Relaxed point defects in ZnSnN2 (Pna21)

Each is one defect in a periodic cell, named by the atoms that it adds and removes. Nearby atoms may have rearranged, and its site needn't be the most stable one. Unless it was free, the lattice is the bulk crystal's, which may come from another functional.

Li in place of one Zn atom (LiN32Sn16Zn15, charge +1), loosely relaxed in r2SCAN:
64
Lattice="-5.8461 -6.7331 5.4736 5.8461 -6.7331 5.4736 -5.8461 6.7331 5.4736" pbc="T T T"
N 0.497 -2.561 2.104
Zn -0.602 -1.092 2.834
N -3.327 -5.887 4.814
N 2.415 -5.938 4.83
N -0.449 -4.225 4.842
N -3.271 -2.486 4.791
N -0.389 -0.84 4.796
N -3.387 0.828 4.874
Li -5.2 -6.204 5.193
Zn -2.391 2.526 5.435
Zn 0.462 -5.937 5.502
Zn -2.409 -4.23 5.504
Sn 0.545 -2.55 5.514
Sn -2.309 -0.803 5.523
Zn -5.352 0.857 5.51
Sn -5.314 4.145 5.492
Sn -5.128 -2.28 5.583
Zn 3.087 -4.287 5.665
N 0.479 -5.93 7.547
N -2.463 -4.218 7.55
N -2.453 2.517 7.542
N 0.481 -9.261 7.558
N 3.435 -7.566 7.572
N -2.497 -7.548 7.595
N 3.392 -4.228 7.643
N 0.506 -2.575 7.576
N -5.312 -2.495 7.606
N -2.401 -0.843 7.581
N -5.371 0.801 7.552
Sn -6.239 -4.305 8.093
Zn -3.393 -9.262 8.234
Zn 2.443 -9.275 8.208
Zn -0.518 -7.579 8.21
Sn -3.588 -5.858 8.214
Sn -0.53 -4.254 8.235
Zn -0.455 -0.901 8.25
Sn -3.434 0.823 8.232
Sn -6.355 2.476 8.247
Sn 2.396 -5.923 8.287
Zn -3.343 -2.528 8.269
Zn -6.349 -0.864 8.269
N -6.294 -4.247 10.243
N -0.229 -10.797 10.342
N -3.348 -9.313 10.297
N -0.455 -7.555 10.258
N -3.382 -5.907 10.304
N -0.468 -4.263 10.306
N -9.218 -2.54 10.304
N -3.363 -2.535 10.304
N -0.461 -0.96 10.255
N -6.315 -0.867 10.3
Sn -5.312 -2.554 10.927
Sn -2.39 -7.587 10.959
Zn -5.301 -5.878 10.962
Zn -2.418 -4.226 10.956
Sn -8.249 -0.842 10.994
Sn -2.354 -0.849 10.963
N -0.674 -11.549 11.237
N -2.425 -7.609 13.031
N -5.347 -5.938 13.037
N -2.438 -4.208 13.013
Sn -6.347 -4.24 13.586
Zn -3.388 -9.262 13.744
Sn -3.39 -5.909 13.706

Li in place of one Zn atom (LiN32Sn16Zn15, atomic moments summing to 0.7 μB), loosely relaxed in r2SCAN:
64
Lattice="-5.8461 -6.7331 5.4736 5.8461 -6.7331 5.4736 -5.8461 6.7331 5.4736" pbc="T T T"
N 0.5 -2.556 2.116
Zn -0.581 -1.06 2.84
N -3.312 -5.897 4.815
N -3.253 -2.48 4.786
N -0.38 -0.843 4.808
N -0.453 -4.226 4.852
N -3.387 0.82 4.895
Li -5.238 -6.116 5.226
Zn -2.376 2.522 5.433
Zn 0.455 -5.945 5.505
Zn -2.423 -4.227 5.507
Sn 0.557 -2.557 5.522
Sn -5.143 -2.337 5.539
Sn -2.304 -0.809 5.535
Zn -5.353 0.844 5.519
Sn -5.319 4.155 5.501
Zn 3.135 -4.306 5.681
N 0.498 -9.26 7.539
N -2.436 2.514 7.536
N -2.484 -7.555 7.606
N 3.442 -7.55 7.571
N 0.465 -5.933 7.553
N -2.471 -4.234 7.554
N 0.487 -2.567 7.583
N -5.311 -2.494 7.58
N -2.402 -0.847 7.593
N -5.371 0.807 7.558
N 3.317 -4.212 7.697
Sn -6.288 -4.301 8.003
Zn -3.376 -9.273 8.24
Zn 2.456 -9.267 8.205
Zn -0.515 -7.59 8.212
Sn -3.625 -5.876 8.209
Sn -0.538 -4.254 8.24
Sn -3.427 0.829 8.233
Sn 2.381 -5.922 8.304
Zn -3.353 -2.54 8.261
Zn -6.341 -0.872 8.259
Zn -0.447 -0.881 8.25
Sn -6.354 2.48 8.257
N -6.293 -4.253 10.188
N -0.13 -10.814 10.265
N -3.342 -9.323 10.301
N -0.444 -7.551 10.259
N -3.364 -5.911 10.301
N -0.461 -4.263 10.312
N -9.221 -2.539 10.326
N -3.351 -2.532 10.303
N -6.317 -0.878 10.294
N -0.451 -0.95 10.261
N -3.466 0.782 10.298
Zn -5.298 -5.867 10.946
Sn -5.311 -2.57 10.905
Sn -2.382 -7.596 10.959
Zn -2.418 -4.229 10.956
Sn -8.247 -0.846 11.003
Sn -2.35 -0.829 10.958
N -0.74 -11.545 11.245
N -2.426 -7.61 13.032
N -5.346 -5.928 13.013
N -2.435 -4.209 13.015
Sn -6.331 -4.227 13.639
Sn -3.397 -5.911 13.71
Zn -3.408 -9.247 13.766

Li in place of one Zn atom (LiN80Sn40Zn39, charge -1), relaxed in r2SCAN:
160
Lattice="0 13.4662 0 5.8461 6.7331 -10.9472 -11.6923 6.7331 -5.4736" pbc="T T T"
N -2.454 15.998 -14.364
N -5.377 21.034 -14.364
N -2.454 22.729 -14.366
N -2.435 12.621 -14.343
N -5.387 14.292 -14.348
N -5.364 17.68 -14.342
N -2.438 19.354 -14.341
N -5.363 24.409 -14.341
Zn -3.408 10.947 -13.689
Zn -6.322 12.637 -13.692
Zn -0.486 12.624 -13.686
Sn -3.46 14.306 -13.701
Sn -6.349 15.971 -13.699
Sn -0.518 15.991 -13.68
Zn -3.411 17.673 -13.687
Zn -6.328 19.352 -13.685
Zn -0.481 19.357 -13.682
Sn -3.437 21.041 -13.68
Sn -6.359 22.727 -13.685
Sn -0.513 22.724 -13.679
N -0.484 9.255 -11.603
N -3.391 10.935 -11.632
N 2.45 10.939 -11.629
N -6.317 12.622 -11.627
N -0.467 12.63 -11.632
N -3.402 14.312 -11.61
N 2.444 14.312 -11.603
N -6.335 15.991 -11.608
N -0.484 15.988 -11.604
N -3.392 17.671 -11.631
N 2.452 17.672 -11.627
N -6.315 19.364 -11.632
N -0.471 19.363 -11.63
N -3.406 21.045 -11.603
N 2.436 21.041 -11.602
N -6.329 22.718 -11.607
Sn -2.41 12.629 -10.952
Zn -5.363 14.309 -10.961
Zn -8.285 15.991 -10.95
Zn -2.443 15.988 -10.952
Zn -2.441 9.258 -10.945
Zn 3.424 9.256 -10.949
Sn -5.332 10.938 -10.943
Sn 0.515 10.944 -10.942
Sn -8.257 12.623 -10.945
Sn 3.447 12.622 -10.949
Zn 0.485 14.309 -10.948
Zn 3.414 15.997 -10.95
Sn -5.337 17.671 -10.95
Sn 0.518 17.676 -10.946
Sn -8.256 19.362 -10.94
Sn -2.41 19.357 -10.942
Sn 3.466 19.362 -10.948
Zn -5.365 21.04 -10.945
Zn 0.487 21.04 -10.945
Zn -8.287 22.721 -10.944
N 3.401 5.884 -8.868
N 0.465 7.569 -8.893
N -8.305 9.26 -8.898
N -2.457 9.261 -8.893
N 3.387 9.264 -8.891
N -5.364 10.942 -8.867
N 0.482 10.946 -8.867
N -8.288 12.621 -8.868
N -2.44 12.619 -8.873
N 3.406 12.62 -8.872
N -5.381 14.302 -8.902
N 0.467 14.303 -8.897
N -8.303 15.996 -8.895
N -2.458 15.996 -8.898
N 3.39 15.996 -8.896
N -5.363 17.679 -8.871
N 0.479 17.679 -8.87
N -8.288 19.355 -8.872
N -2.442 19.354 -8.866
N -5.381 21.036 -8.893
Sn -3.441 7.575 -8.204
Sn 2.411 7.574 -8.212
Sn -6.369 9.258 -8.203
Sn -0.514 9.258 -8.207
Zn -9.254 10.938 -8.208
Zn -3.407 10.942 -8.21
Zn 2.445 10.939 -8.21
Zn -6.33 12.623 -8.211
Zn -0.484 12.625 -8.21
Sn -9.285 14.307 -8.206
Sn -3.44 14.306 -8.213
Sn 2.41 14.306 -8.212
Sn -6.361 15.992 -8.21
Sn -0.516 15.992 -8.21
Zn -9.252 17.679 -8.205
Zn -3.408 17.674 -8.209
Zn 2.44 17.676 -8.212
Zn -6.336 19.356 -8.206
Zn -0.483 19.358 -8.207
Sn -9.29 21.039 -8.176
N 2.454 4.2 -6.16
N -0.466 5.894 -6.156
N -9.233 10.939 -6.158
N -3.382 10.938 -6.159
N 2.455 10.939 -6.159
N -6.31 12.629 -6.157
N -0.464 12.631 -6.16
N -9.233 17.668 -6.155
N -3.384 17.666 -6.157
N -6.302 19.352 -6.156
N -9.206 7.588 -6.132
N -3.403 7.578 -6.129
N 2.438 7.577 -6.133
N -6.317 9.259 -6.129
N -0.483 9.253 -6.133
N -9.245 14.313 -6.13
N -3.405 14.312 -6.138
N 2.44 14.312 -6.139
N -6.327 15.983 -6.133
N -0.482 15.985 -6.138
Sn 0.515 4.202 -5.466
Sn -2.406 5.89 -5.467
Li -11.21 7.58 -5.477
Zn -5.366 7.571 -5.472
Zn 0.484 7.575 -5.47
Zn -8.29 9.248 -5.474
Zn -2.438 9.258 -5.468
Sn -11.182 10.923 -5.475
Sn -5.323 10.943 -5.469
Sn 0.515 10.94 -5.469
Sn -8.254 12.622 -5.471
Sn -2.404 12.63 -5.471
Zn -11.203 14.31 -5.469
Zn -5.361 14.307 -5.471
Zn 0.487 14.311 -5.464
Zn -8.287 15.997 -5.472
Zn -2.435 15.987 -5.468
Sn -11.184 17.698 -5.475
Sn -5.328 17.67 -5.47
Sn -8.257 19.372 -5.477
N -5.359 4.21 -3.393
N 0.483 4.212 -3.398
N -2.439 5.887 -3.392
N -5.376 7.57 -3.42
N 0.467 7.572 -3.42
N -2.453 9.264 -3.418
N -5.36 10.945 -3.394
N 0.485 10.945 -3.399
N -2.442 12.622 -3.401
N -5.377 14.302 -3.42
N 0.469 14.308 -3.424
N -2.452 15.992 -3.424
Sn -0.512 2.524 -2.703
Zn -3.399 4.202 -2.732
Zn -0.478 5.889 -2.729
Sn -3.436 7.576 -2.731
Sn -0.511 9.264 -2.723
Zn -3.402 10.945 -2.729
Zn -0.48 12.63 -2.719
Sn -3.434 14.309 -2.728
N -0.509 2.551 -0.657
N -0.457 5.906 -0.68
N -0.473 9.248 -0.651
N -0.477 12.606 -0.706

One interstitial H atom (HN8Sn4Zn4), relaxed in r2SCAN with the lattice free:
17
Lattice="-0.0765 -0.0194 5.5744 5.9991 -0.0445 -0.0817 -0.0511 6.7747 -0.024" pbc="T T T"
Zn 0.589 0.806 0.049
Sn 0.521 4.399 0.043
Sn 3.536 5.951 0.053
Zn 2.955 2.581 0.238
N 0.514 0.846 2.099
N 0.488 4.31 2.131
N 3.466 5.933 2.141
N 3.443 2.559 2.168
Sn 5.496 2.524 2.604
Zn 5.443 5.929 2.749
Zn 2.472 4.268 2.843
Sn 2.469 0.827 2.855
N 5.73 2.501 4.725
N 5.381 5.949 4.813
N 2.404 4.266 4.914
N 2.47 0.825 4.95
H 4.757 2.42 5.031

One interstitial He atom (HeN32Sn16Zn16), relaxed in r2SCAN with the lattice free:
65
Lattice="-5.86 6.7438 -5.4757 -5.8618 -6.7473 5.4731 0.0059 26.9888 -10.9407" pbc="T T T"
Sn -6.371 29.518 -13.66
N -6.336 22.771 -11.592
N -6.332 26.152 -11.606
Sn -8.298 26.095 -10.95
Zn -5.373 21.087 -10.932
Sn -5.343 24.465 -10.928
Sn -2.399 26.146 -10.922
N -5.373 17.722 -8.858
N -8.298 19.396 -8.853
N -2.443 19.398 -8.852
N -5.385 21.086 -8.877
N -8.31 22.781 -8.878
N -2.456 22.778 -8.872
Sn -6.368 16.036 -8.188
Zn -9.272 17.719 -8.185
Zn -3.412 17.707 -8.212
Zn -6.336 19.403 -8.194
Sn -9.293 21.088 -8.206
Sn -3.441 21.087 -8.185
Sn -6.366 22.778 -8.19
N -3.416 17.675 -6.157
N -6.334 9.279 -6.121
N -6.336 12.663 -6.147
N -9.275 14.342 -6.122
N -3.407 14.343 -6.106
N -6.348 16.019 -6.113
N -9.258 17.716 -6.131
N -6.32 19.402 -6.138
Zn -5.37 7.591 -5.464
Sn -5.353 10.976 -5.457
Sn -8.279 12.655 -5.457
Sn -2.406 12.657 -5.452
Zn -5.375 14.339 -5.458
Zn -8.31 16.025 -5.457
Zn -2.436 16.018 -5.454
Sn -5.352 17.704 -5.448
N -5.378 4.217 -3.383
N -8.298 5.904 -3.382
N -2.462 5.881 -3.39
N -5.388 7.591 -3.407
N -8.307 9.284 -3.407
N -2.469 9.312 -3.39
N -5.373 10.978 -3.381
N -5.383 14.338 -3.399
Zn -9.275 4.223 -2.736
Zn -3.414 4.217 -2.718
Zn -6.337 5.906 -2.725
Sn -9.286 7.596 -2.709
Sn -3.444 7.593 -2.725
Sn -6.365 9.285 -2.72
Zn -6.341 12.657 -2.713
N -3.378 0.852 -0.662
N -9.275 4.24 -0.681
N -3.398 4.215 -0.662
N -6.327 5.913 -0.669
N -9.27 0.838 -0.645
N -6.343 2.53 -0.645
Zn -5.3 0.847 -0.017
Zn -2.433 2.539 0.015
Zn -8.346 2.582 -0.011
Sn -5.346 4.219 0.013
He -7.26 0.893 0.921
N -5.376 -2.522 2.089
N -5.355 0.855 2.077
Zn -6.341 -0.838 2.745

One interstitial F atom (FN32Sn16Zn16), relaxed in r2SCAN with the lattice free:
65
Lattice="5.8677 -6.7545 -5.4893 -5.8602 -6.7472 5.4882 0.0114 -27.0043 -10.9835" pbc="T T T"
Zn 5.402 -27.859 -13.724
N 2.464 -29.539 -11.662
N 2.485 -26.167 -11.663
N 2.453 -32.922 -11.623
Sn 0.553 -36.297 -11.005
Zn 0.496 -32.925 -10.981
Sn 0.521 -29.533 -10.984
Sn 3.477 -27.858 -10.978
Zn 3.464 -24.491 -11.001
N 0.476 -26.221 -8.971
N 0.454 -22.742 -8.957
N 0.498 -32.923 -8.924
N 0.51 -29.543 -8.904
N 3.446 -21.104 -8.903
Zn 5.397 -14.358 -8.25
Sn -0.486 -31.231 -8.241
Zn -0.446 -27.855 -8.235
Sn -0.456 -24.484 -8.214
Zn 2.492 -22.793 -8.241
Sn 2.432 -19.427 -8.219
F 1.503 -24.438 -7.359
N -3.36 -29.551 -6.192
N -0.435 -27.849 -6.175
N -0.438 -21.105 -6.175
N -0.44 -17.735 -6.166
N 2.491 -16.069 -6.174
N -0.598 -24.473 -6.089
N 2.474 -19.391 -6.142
N 2.514 -12.749 -6.108
Zn -5.334 -32.913 -5.501
Sn -2.387 -27.853 -5.495
Zn -2.484 -24.468 -5.454
Sn 0.554 -22.819 -5.506
Zn 0.514 -19.424 -5.487
Sn 0.547 -16.04 -5.487
Sn 3.501 -14.402 -5.463
Zn 3.422 -10.981 -5.502
N -2.37 -17.749 -3.496
N -2.461 -24.473 -3.405
N -2.423 -21.11 -3.412
N 0.518 -19.43 -3.434
N 0.523 -16.032 -3.407
N 0.486 -12.67 -3.438
N 0.505 -9.29 -3.413
N 3.445 -7.593 -3.36
Sn -0.471 -17.736 -2.757
Sn -0.506 -10.976 -2.759
Zn 2.466 -9.288 -2.755
Zn -3.394 -22.779 -2.741
Sn -3.435 -19.396 -2.726
Zn -0.464 -14.355 -2.749
Sn 2.445 -5.902 -2.717
N -0.445 -14.333 -0.702
N -0.459 -10.987 -0.681
N -0.441 -7.603 -0.713
N -0.471 -4.232 -0.67
N -3.327 -15.951 -0.609
Zn -5.354 -19.392 -0.01
Zn -2.413 -10.975 0.011
Sn -2.368 -14.291 0.052
N -2.432 -10.97 2.064
N -2.427 -7.617 2.106
N -2.444 -4.221 2.055
Sn -3.432 -5.918 2.731
Zn -3.385 -9.298 2.759
